Relaxed crystal structures

ZrMn3Pd12 (P4/mmm), relaxed in r2SCAN:
{"group": "P4/mmm", "cell": {"a": 3.936, "c": 15.66}, "sites": [["Zr", "1a", 0, 0, 0], ["Mn", "1b", 0, 0, 0.5], ["Mn", "2g", 0, 0, 0.2549], ["Pd", "1c", 0.5, 0.5, 0], ["Pd", "1d", 0.5, 0.5, 0.5], ["Pd", "2h", 0.5, 0.5, 0.2526], ["Pd", "4i", 0, 0.5, 0.1281], ["Pd", "4i", 0, 0.5, 0.3771]]}

ZrMnFe (Cmcm), relaxed in r2SCAN:
{"group": "Cmcm", "cell": {"a": 5.006, "b": 8.879, "c": 8.454}, "sites": [["Zr", "8f", 0, 0.3339, 0.0636], ["Mn", "4a", 0, 0, 0], ["Mn", "4c", 0, 0.8313, 0.25], ["Fe", "8g", 0.2505, 0.582, 0.25]]}
